Relaxed structures: InP/InAs on InAs(110)

Each layer is strained to the substrate's lattice, and an alloy is one quasirandom cell.

A superlattice of the two layers (As8In16P8), relaxed in r2SCAN:
32
Lattice="4.3034 0 0 0 6.086 0 0 0 33.505" pbc="T T T"
P 2.152 4.579 1.021
In 0 6.035 1.037
In 2.152 3.004 3.05
P 0 1.534 3.057
P 2.152 4.577 5.086
In 0 6.051 5.092
P 0 1.537 7.128
In 2.152 3.011 7.126
P 2.152 4.58 9.163
In 0 6.054 9.165
P 0 1.534 11.205
In 2.152 3.008 11.199
P 2.152 4.577 13.234
In 0 6.047 13.242
P 0 1.536 15.271
In 2.152 2.992 15.254
In 0 0.027 17.349
As 2.152 4.576 17.366
As 0 1.533 19.515
In 2.152 3.058 19.522
In 0 0.011 21.668
As 2.152 4.575 21.674
As 0 1.53 23.821
In 2.152 3.051 23.824
In 0 0.008 25.973
As 2.152 4.573 25.975
As 0 1.532 28.122
In 2.152 3.054 28.128
In 0 0.015 30.274
As 2.152 4.576 30.282
As 0 1.533 32.43
In 2.152 3.07 32.448
